Relaxed structures: Cu2ZnGeS4

In Cu2ZnGeS4, one Ge atom in 4 was replaced by Si, Ga or In. All runs used one cell of 32 atoms, in which the atoms and the lattice relaxed.

Si substituting for Ge in Cu2ZnGeS4 (I-4), 1 in 4, relaxed in r2SCAN (VASP):
{"group": "I-4", "cell": {"a": 7.493, "c": 20.946}, "sites": [["Cu", "4e", 0, 0, 0.2494], ["Cu", "4f", 0, 0.5, 0.0018], ["Cu", "8g", 0.2479, 0.2516, 0.6257], ["Ge", "2a", 0, 0, 0], ["Ge", "2b", 0, 0, 0.5], ["Ge", "2c", 0, 0.5, 0.25], ["S", "8g", 0.0027, 0.2637, 0.6913], ["S", "8g", 0.0032, 0.7559, 0.4372], ["S", "8g", 0.0041, 0.7526, 0.939], ["S", "8g", 0.0046, 0.2539, 0.1886], ["Si", "2d", 0, 0.5, 0.75], ["Zn", "8g", 0.2474, 0.2508, 0.8742]]}

Si substituting for Ge in Cu2ZnGeS4 (I-4), 1 in 4, relaxed in PBEsol (VASP):
{"group": "I-4", "cell": {"a": 7.441, "c": 20.867}, "sites": [["Cu", "4e", 0, 0, 0.2493], ["Cu", "4f", 0, 0.5, 0.0017], ["Cu", "8g", 0.2479, 0.7482, 0.8741], ["Ge", "2a", 0, 0, 0], ["Ge", "2b", 0, 0, 0.5], ["Ge", "2c", 0, 0.5, 0.25], ["S", "8g", 0.0039, 0.2608, 0.6911], ["S", "8g", 0.0048, 0.2514, 0.1882], ["S", "8g", 0.0049, 0.7534, 0.437], ["S", "8g", 0.0049, 0.7499, 0.9387], ["Si", "2d", 0, 0.5, 0.75], ["Zn", "8g", 0.2481, 0.2516, 0.8744]]}

Ga substituting for Ge in Cu2ZnGeS4 (I-4), 1 in 4, relaxed in r2SCAN (VASP):
{"group": "I-4", "cell": {"a": 7.489, "c": 21.139}, "sites": [["Cu", "4e", 0, 0, 0.2507], ["Cu", "4f", 0, 0.5, 0.5018], ["Cu", "8g", 0.2484, 0.7505, 0.3751], ["Ga", "2d", 0, 0.5, 0.75], ["Ge", "2a", 0, 0, 0], ["Ge", "2b", 0, 0, 0.5], ["Ge", "2c", 0, 0.5, 0.25], ["S", "8g", 0.0034, 0.7551, 0.9377], ["S", "8g", 0.0038, 0.7514, 0.4397], ["S", "8g", 0.004, 0.2535, 0.1885], ["S", "8g", 0.0046, 0.2508, 0.6878], ["Zn", "8g", 0.2461, 0.7531, 0.6259]]}

Ga substituting for Ge in Cu2ZnGeS4 (I-4), 1 in 4, relaxed in PBEsol (VASP):
{"group": "I-4", "cell": {"a": 7.433, "c": 21.077}, "sites": [["Cu", "4e", 0, 0, 0.2504], ["Cu", "4f", 0, 0.5, 0.5018], ["Cu", "8g", 0.248, 0.7503, 0.3752], ["Ga", "2d", 0, 0.5, 0.75], ["Ge", "2a", 0, 0, 0], ["Ge", "2b", 0, 0, 0.5], ["Ge", "2c", 0, 0.5, 0.25], ["S", "8g", 0.0042, 0.7487, 0.4393], ["S", "8g", 0.0047, 0.7524, 0.9373], ["S", "8g", 0.005, 0.2506, 0.1882], ["S", "8g", 0.0057, 0.2489, 0.6877], ["Zn", "8g", 0.2462, 0.7523, 0.626]]}

In substituting for Ge in Cu2ZnGeS4 (I-4), 1 in 4, relaxed in r2SCAN (VASP):
{"group": "I-4", "cell": {"a": 7.518, "c": 21.338}, "sites": [["Cu", "4e", 0, 0, 0.2508], ["Cu", "4f", 0, 0.5, 0.5047], ["Cu", "8g", 0.2457, 0.7459, 0.377], ["Ge", "2a", 0, 0, 0], ["Ge", "2b", 0, 0, 0.5], ["Ge", "2c", 0, 0.5, 0.25], ["In", "2d", 0, 0.5, 0.75], ["S", "8g", 0.0028, 0.7578, 0.937], ["S", "8g", 0.0039, 0.2536, 0.1887], ["S", "8g", 0.004, 0.7479, 0.4421], ["S", "8g", 0.0048, 0.2366, 0.6826], ["Zn", "8g", 0.2428, 0.2503, 0.3757]]}

In substituting for Ge in Cu2ZnGeS4 (I-4), 1 in 4, relaxed in PBEsol (VASP):
{"group": "I-4", "cell": {"a": 7.465, "c": 21.243}, "sites": [["Cu", "4e", 0, 0, 0.2502], ["Cu", "4f", 0, 0.5, 0.5048], ["Cu", "8g", 0.245, 0.7455, 0.377], ["Ge", "2a", 0, 0, 0], ["Ge", "2b", 0, 0, 0.5], ["Ge", "2c", 0, 0.5, 0.25], ["In", "2d", 0, 0.5, 0.75], ["S", "8g", 0.0042, 0.7551, 0.9366], ["S", "8g", 0.0045, 0.7452, 0.4417], ["S", "8g", 0.0049, 0.2508, 0.1883], ["S", "8g", 0.006, 0.2347, 0.6826], ["Zn", "8g", 0.2435, 0.2502, 0.3757]]}
